Relaxed structures: Pnma CaZrO3(010) on F-43m ZnS(110)

2 cells of CaZrO3(010) on 3 of ZnS(110), with [001] along [001]; the film is strained by −1.2% and −3.6% in the plane and +1.7% along its normal. The learned potential PET-MAD placed the film on the substrate, for up to three pairs of terminations. DFT then relaxed up to 6 Å on each side of the interface, with the rest of the substrate held and the rest of the film rigid, and the same atoms of each slab alone.

The interface (20 Ca, 60 O, 30 S, 30 Zn and 20 Zr atoms), relaxed in r2SCAN+rVV10:
160
Lattice="0 5.3705 0 -11.3925 0 0 0 0 51.2" pbc="T T F"
S -7.597 4.121 6.682
S -3.799 4.121 6.682
S -0.002 4.121 6.682
Zn -9.497 3.067 7.247
Zn -5.699 3.067 7.247
Zn -1.902 3.067 7.247
Zn -11.391 5.366 8.622
Zn -7.593 5.366 8.622
Zn -3.796 5.366 8.622
S -9.493 1.343 8.723
S -5.695 1.343 8.723
S -1.898 1.343 8.723
Zn -9.493 2.696 10.63
Zn -5.695 2.696 10.63
Zn -1.898 2.696 10.63
S -11.391 4.047 10.581
S -7.594 4.047 10.581
S -3.796 4.047 10.581
Zn -7.595 0 12.5
Zn -3.797 0 12.5
Zn 0 0 12.5
S -9.494 1.343 12.5
S -5.696 1.343 12.5
S -1.899 1.343 12.5
Zn -9.494 2.685 14.399
Zn -5.696 2.685 14.399
Zn -1.899 2.685 14.399
S -7.595 4.028 14.399
S -3.797 4.028 14.399
S 0 4.028 14.399
Zn -7.595 0 16.298
Zn -3.797 0 16.298
Zn 0 0 16.298
S -9.494 1.343 16.298
S -5.696 1.343 16.298
S -1.899 1.343 16.298
Zn -9.494 2.685 18.197
Zn -5.696 2.685 18.197
Zn -1.899 2.685 18.197
S -7.595 4.028 18.197
S -3.797 4.028 18.197
S 0 4.028 18.197
Zn -3.82 0.05 20.041
S -1.881 1.313 20.044
Zn -11.346 0.008 20.078
S -5.727 1.346 20.094
S -9.471 1.36 20.133
Zn -7.611 5.322 20.156
Zn -1.914 2.708 21.863
S -11.384 3.996 21.948
S -3.782 4.055 21.896
Zn -5.664 2.71 21.979
Zn -9.497 2.619 22.122
S -7.596 3.989 22.106
Zn -0.294 0.005 23.714
Zn -3.637 5.368 23.742
S -1.952 1.585 23.839
S -5.573 1.4 23.866
Zn -7.455 0.05 23.966
S -9.527 1.188 23.966
O -3.671 4.387 25.512
O -0.777 4.625 25.521
O -6.781 4.698 25.74
Zr -2.039 3.145 26.17
O -9.575 3.988 26.171
Zr -4.987 0.395 26.323
Zr -10.53 0.337 26.39
Zr -7.809 3.069 26.402
O -3.422 1.639 26.758
O -0.523 1.912 26.794
O -8.987 1.45 27.044
O -6.21 1.934 26.984
Ca -1.851 0.583 28.21
Ca -10.371 2.98 28.244
O -2.299 3.695 28.198
Ca -4.621 2.931 28.331
O -7.971 3.654 28.348
O -5.144 5.141 28.273
O -10.971 5.18 28.339
Ca -7.462 0.495 28.399
O -3.234 1.447 29.836
O -8.914 1.397 29.94
O -6.065 2.049 29.911
O -0.378 2.081 29.865
Zr -10.676 0.4 30.345
Zr -2.089 3.109 30.314
Zr -4.95 0.395 30.357
Zr -7.822 3.076 30.364
O -9.542 4.11 30.829
O -3.828 4.104 30.815
O -6.68 4.748 30.817
O -1.001 4.75 30.86
Ca -8.14 0.311 32.369
Ca -2.444 0.311 32.369
O -10.432 0.967 32.37
O -4.736 0.967 32.37
O -7.573 2.52 32.37
O -1.876 2.52 32.37
Ca -10.982 3.176 32.37
Ca -5.286 3.176 32.37
O -9.549 4.111 33.926
O -3.853 4.111 33.926
O -6.701 4.757 33.931
O -1.004 4.757 33.931
Zr -10.664 0.407 34.404
Zr -4.967 0.407 34.404
Zr -7.817 3.092 34.404
Zr -2.121 3.092 34.404
O -8.932 1.428 34.879
O -3.236 1.428 34.879
O -6.084 2.074 34.883
O -0.388 2.074 34.883
Ca -7.491 0.502 36.437
Ca -1.795 0.502 36.437
Ca -10.347 3.009 36.438
Ca -4.651 3.009 36.438
O -8.06 3.664 36.439
O -2.364 3.664 36.439
O -10.894 5.218 36.438
O -5.197 5.218 36.438
O -8.931 1.427 37.999
O -3.234 1.427 37.999
O -6.083 2.073 37.995
O -0.387 2.073 37.995
Zr -10.664 0.407 38.472
Zr -4.968 0.407 38.472
Zr -7.815 3.091 38.473
Zr -2.119 3.091 38.473
O -6.699 4.756 38.95
O -1.002 4.756 38.95
O -9.546 4.112 38.952
O -3.85 4.112 38.952
Ca -8.145 0.327 40.495
Ca -2.449 0.327 40.495
O -10.427 0.966 40.489
O -4.731 0.966 40.489
O -7.579 2.534 40.489
O -1.882 2.534 40.489
Ca -10.993 3.173 40.497
Ca -5.297 3.173 40.497
O -9.623 4.054 42.134
O -3.927 4.054 42.134
O -6.775 4.817 42.136
O -1.079 4.817 42.136
Zr -10.661 0.428 42.553
Zr -4.965 0.428 42.553
Zr -7.814 3.071 42.553
Zr -2.118 3.071 42.553
O -8.887 1.363 42.975
O -3.191 1.363 42.975
O -6.04 2.135 42.98
O -0.344 2.135 42.98
Ca -7.464 0.309 44.403
Ca -1.768 0.309 44.403
Ca -10.311 3.19 44.407
Ca -4.615 3.19 44.407
O -8.087 3.563 44.539
O -2.391 3.563 44.539
O -10.937 5.307 44.539
O -5.241 5.307 44.539

The strained slab of Pnma CaZrO3(010) alone (20 Ca, 60 O and 20 Zr atoms), relaxed in r2SCAN+rVV10:
100
Lattice="0 5.3705 0 -11.3925 0 0 0 0 32" pbc="T T F"
O -9.573 4.046 6.657
O -3.877 4.047 6.657
O -6.725 4.802 6.655
O -1.029 4.802 6.656
Zr -10.625 0.264 7.162
Zr -4.929 0.264 7.161
Zr -7.777 3.214 7.162
Zr -2.081 3.214 7.162
O -9.037 1.51 7.555
O -3.341 1.51 7.555
O -6.189 1.967 7.555
O -0.493 1.967 7.554
Ca -7.498 0.567 9.003
Ca -1.802 0.567 9.002
Ca -10.345 2.911 9.001
Ca -4.649 2.911 9.001
O -8.023 3.692 9.102
O -2.327 3.692 9.102
O -10.872 5.157 9.102
O -5.176 5.157 9.102
O -8.927 1.429 10.635
O -3.23 1.428 10.635
O -6.078 2.05 10.631
O -0.382 2.05 10.631
Zr -10.657 0.395 11.142
Zr -4.96 0.395 11.142
Zr -7.806 3.084 11.143
Zr -2.11 3.083 11.143
O -9.51 4.123 11.644
O -3.814 4.122 11.644
O -6.664 4.728 11.643
O -0.968 4.728 11.643
Ca -8.129 0.307 13.158
Ca -2.433 0.307 13.158
O -10.42 0.963 13.159
O -4.724 0.963 13.159
O -7.561 2.516 13.16
O -1.865 2.516 13.16
Ca -10.971 3.172 13.159
Ca -5.274 3.172 13.159
O -9.538 4.107 14.716
O -3.842 4.107 14.716
O -6.689 4.753 14.72
O -0.993 4.753 14.72
Zr -10.652 0.403 15.194
Zr -4.956 0.403 15.194
Zr -7.806 3.088 15.193
Zr -2.109 3.088 15.193
O -8.921 1.424 15.669
O -3.225 1.424 15.669
O -6.073 2.07 15.672
O -0.377 2.07 15.672
Ca -7.48 0.498 17.227
Ca -1.783 0.498 17.227
Ca -10.336 3.005 17.228
Ca -4.639 3.005 17.228
O -8.049 3.66 17.228
O -2.353 3.66 17.228
O -10.882 5.215 17.228
O -5.186 5.215 17.228
O -8.919 1.423 18.788
O -3.223 1.423 18.788
O -6.072 2.069 18.785
O -0.375 2.069 18.785
Zr -10.653 0.403 19.262
Zr -4.956 0.403 19.262
Zr -7.804 3.087 19.262
Zr -2.108 3.087 19.262
O -9.535 4.108 19.742
O -3.839 4.108 19.742
O -6.687 4.752 19.739
O -0.991 4.752 19.739
Ca -8.133 0.323 21.284
Ca -2.437 0.323 21.284
O -10.416 0.962 21.278
O -4.72 0.962 21.278
O -7.567 2.53 21.278
O -1.871 2.53 21.278
Ca -10.982 3.169 21.287
Ca -5.285 3.169 21.287
O -9.611 4.05 22.924
O -3.915 4.05 22.924
O -6.764 4.813 22.925
O -1.068 4.813 22.925
Zr -10.65 0.424 23.342
Zr -4.954 0.424 23.342
Zr -7.803 3.067 23.343
Zr -2.107 3.067 23.343
O -8.876 1.359 23.765
O -3.179 1.359 23.765
O -6.029 2.131 23.769
O -0.332 2.131 23.769
Ca -7.452 0.305 25.193
Ca -1.756 0.305 25.193
Ca -10.3 3.186 25.197
Ca -4.604 3.186 25.197
O -8.076 3.559 25.329
O -2.379 3.559 25.329
O -10.926 5.303 25.328
O -5.23 5.303 25.328

The interface (20 Ca, 60 O, 30 S, 30 Zn and 20 Zr atoms), relaxed in r2SCAN+rVV10:
160
Lattice="0 5.3705 0 -11.3925 0 0 0 0 51.2" pbc="T T F"
S -7.597 4.121 6.577
S -3.799 4.121 6.577
S -0.002 4.121 6.577
Zn -9.497 3.067 7.143
Zn -5.699 3.067 7.143
Zn -1.902 3.067 7.143
Zn -11.391 5.366 8.518
Zn -7.593 5.366 8.518
Zn -3.796 5.366 8.518
S -9.493 1.343 8.619
S -5.695 1.343 8.619
S -1.898 1.343 8.619
Zn -9.493 2.696 10.525
Zn -5.695 2.696 10.525
Zn -1.898 2.696 10.525
S -11.391 4.047 10.476
S -7.594 4.047 10.476
S -3.796 4.047 10.476
Zn -7.595 0 12.396
Zn -3.797 0 12.396
Zn 0 0 12.396
S -9.494 1.343 12.396
S -5.696 1.343 12.396
S -1.899 1.343 12.396
Zn -9.494 2.685 14.295
Zn -5.696 2.685 14.295
Zn -1.899 2.685 14.295
S -7.595 4.028 14.295
S -3.797 4.028 14.295
S 0 4.028 14.295
Zn -7.595 0 16.193
Zn -3.797 0 16.193
Zn 0 0 16.193
S -9.494 1.343 16.193
S -5.696 1.343 16.193
S -1.899 1.343 16.193
Zn -9.494 2.685 18.092
Zn -5.696 2.685 18.092
Zn -1.899 2.685 18.092
S -7.595 4.028 18.092
S -3.797 4.028 18.092
S 0 4.028 18.092
Zn -7.596 0.063 19.886
S -9.527 1.327 19.956
S -5.659 1.325 19.959
S -1.897 1.376 20.029
Zn -3.744 5.337 20.056
Zn -0.047 5.337 20.05
S -7.586 3.982 21.7
Zn -9.562 2.722 21.807
Zn -5.611 2.737 21.789
Zn -1.909 2.631 22.039
S -0.02 4.036 22.008
S -3.777 4.059 22.033
Zn -7.552 0.394 22.997
S -9.388 1.435 23.697
S -5.754 1.521 23.733
S -1.917 1.165 23.802
Zn -11.183 0.02 23.951
Zn -3.979 0.037 24.026
O -10.783 5.002 25.852
O -4.63 5.019 25.875
Ca -4.214 2.788 25.978
Ca -9.967 2.911 26.021
O -7.79 3.576 26.039
Ca -7.045 0.252 26.052
O -2.11 3.45 26.13
Ca -1.567 0.174 26.284
O -8.615 1.216 27.396
O -5.762 1.847 27.408
O -0.041 1.897 27.509
O -2.939 1.255 27.649
Zr -7.492 2.91 27.898
Zr -10.327 0.225 27.955
Zr -4.625 0.195 28.013
Zr -1.779 2.917 28.008
O -9.286 3.881 28.409
O -6.403 4.599 28.389
O -3.551 3.923 28.548
O -0.709 4.63 28.465
Ca -7.804 0.127 30.019
O -10.08 0.769 29.98
O -4.454 0.786 30.021
O -7.267 2.351 30.008
Ca -10.655 2.991 30.026
Ca -2.134 0.14 30.05
O -1.525 2.321 30.066
Ca -4.992 2.993 30.053
O -9.223 3.924 31.573
O -3.527 3.924 31.573
O -6.374 4.57 31.576
O -0.678 4.57 31.576
Zr -7.491 2.906 32.05
Zr -1.794 2.906 32.05
Zr -10.337 0.221 32.05
Zr -4.641 0.221 32.05
O -8.606 1.241 32.525
O -2.91 1.241 32.525
O -5.758 1.887 32.529
O -0.062 1.887 32.529
Ca -7.165 0.316 34.083
Ca -1.468 0.316 34.083
Ca -10.021 2.822 34.084
Ca -4.324 2.822 34.084
O -7.734 3.478 34.085
O -2.038 3.478 34.085
O -10.567 5.032 34.084
O -4.871 5.032 34.084
O -8.604 1.24 35.645
O -2.908 1.24 35.645
O -5.757 1.886 35.641
O -0.06 1.886 35.641
Zr -10.338 0.22 36.118
Zr -4.641 0.22 36.118
Zr -7.489 2.904 36.119
Zr -1.793 2.904 36.119
O -9.22 3.925 36.598
O -3.524 3.925 36.598
O -6.372 4.569 36.596
O -0.676 4.569 36.596
Ca -7.814 0.124 38.152
Ca -2.118 0.124 38.152
O -10.105 0.781 38.153
O -4.409 0.781 38.153
O -7.246 2.333 38.154
O -1.55 2.333 38.154
Ca -10.656 2.989 38.154
Ca -4.959 2.989 38.154
O -9.223 3.924 39.71
O -3.527 3.924 39.71
O -6.374 4.57 39.714
O -0.678 4.57 39.714
Zr -10.345 0.219 40.179
Zr -4.649 0.219 40.179
Zr -7.496 2.902 40.177
Zr -1.799 2.902 40.177
O -8.618 1.247 40.682
O -2.921 1.247 40.682
O -5.768 1.877 40.684
O -0.072 1.877 40.684
O -7.718 3.508 42.215
O -2.021 3.508 42.215
O -10.564 4.984 42.215
O -4.868 4.984 42.215
Ca -7.184 0.378 42.303
Ca -1.488 0.378 42.303
Ca -10.032 2.745 42.306
Ca -4.335 2.745 42.306
O -8.717 1.322 43.766
O -3.021 1.322 43.766
O -5.87 1.795 43.765
O -0.174 1.795 43.765
Zr -10.313 0.09 44.157
Zr -4.617 0.09 44.157
Zr -7.464 3.031 44.157
Zr -1.768 3.031 44.157
O -9.265 3.862 44.644
O -3.569 3.862 44.644
O -6.416 4.627 44.649
O -0.72 4.627 44.649

The strained slab of Pnma CaZrO3(010) alone (20 Ca, 60 O and 20 Zr atoms), relaxed in r2SCAN+rVV10:
100
Lattice="0 5.3705 0 -11.3925 0 0 0 0 32" pbc="T T F"
O -7.759 3.384 6.669
O -2.061 3.38 6.669
O -10.609 5.111 6.67
O -4.908 5.111 6.669
Ca -7.127 0.127 6.801
Ca -1.435 0.125 6.8
Ca -9.977 2.997 6.8
Ca -4.28 2.996 6.801
O -8.555 1.175 8.223
O -2.858 1.173 8.227
O -5.708 1.947 8.223
O -0.009 1.95 8.227
Zr -10.332 0.239 8.652
Zr -4.635 0.238 8.653
Zr -7.484 2.884 8.652
Zr -1.787 2.883 8.653
O -9.289 3.868 9.077
O -3.594 3.866 9.076
O -6.441 4.626 9.077
O -0.746 4.627 9.077
Ca -7.82 0.132 10.709
Ca -2.123 0.132 10.71
O -10.104 0.777 10.71
O -4.408 0.778 10.71
O -7.256 2.344 10.709
O -1.56 2.344 10.71
Ca -10.668 2.989 10.707
Ca -4.972 2.99 10.708
O -9.223 3.921 12.257
O -3.527 3.921 12.257
O -6.375 4.568 12.261
O -0.678 4.568 12.261
Zr -10.338 0.218 12.735
Zr -4.641 0.218 12.735
Zr -7.491 2.903 12.734
Zr -1.795 2.903 12.734
O -8.606 1.238 13.209
O -2.91 1.238 13.209
O -5.758 1.884 13.213
O -0.062 1.884 13.213
Ca -7.165 0.313 14.767
Ca -1.469 0.313 14.767
Ca -10.021 2.82 14.769
Ca -4.325 2.82 14.769
O -7.734 3.475 14.769
O -2.038 3.475 14.769
O -10.568 5.029 14.769
O -4.871 5.029 14.769
O -8.605 1.237 16.329
O -2.908 1.237 16.329
O -5.757 1.883 16.325
O -0.061 1.883 16.325
Zr -10.338 0.218 16.802
Zr -4.642 0.218 16.802
Zr -7.489 2.902 16.803
Zr -1.793 2.902 16.803
O -9.22 3.923 17.282
O -3.524 3.923 17.282
O -6.373 4.567 17.28
O -0.676 4.567 17.28
Ca -7.814 0.121 18.836
Ca -2.118 0.121 18.836
O -10.106 0.778 18.837
O -4.41 0.778 18.837
O -7.247 2.33 18.838
O -1.55 2.33 18.838
Ca -10.656 2.987 18.838
Ca -4.96 2.987 18.838
O -9.223 3.921 20.394
O -3.527 3.921 20.394
O -6.375 4.568 20.398
O -0.678 4.568 20.398
Zr -10.346 0.216 20.863
Zr -4.65 0.216 20.863
Zr -7.496 2.899 20.861
Zr -1.8 2.899 20.861
O -8.618 1.244 21.366
O -2.922 1.244 21.366
O -5.768 1.874 21.368
O -0.072 1.874 21.368
O -7.718 3.506 22.899
O -2.022 3.506 22.899
O -10.565 4.981 22.899
O -4.868 4.981 22.899
Ca -7.184 0.375 22.987
Ca -1.488 0.375 22.987
Ca -10.032 2.742 22.99
Ca -4.336 2.742 22.99
O -8.717 1.32 24.45
O -3.021 1.32 24.45
O -5.87 1.792 24.449
O -0.174 1.792 24.449
Zr -10.314 0.087 24.841
Zr -4.618 0.087 24.841
Zr -7.465 3.028 24.841
Zr -1.769 3.028 24.841
O -9.265 3.859 25.328
O -3.569 3.859 25.328
O -6.417 4.624 25.333
O -0.72 4.624 25.333
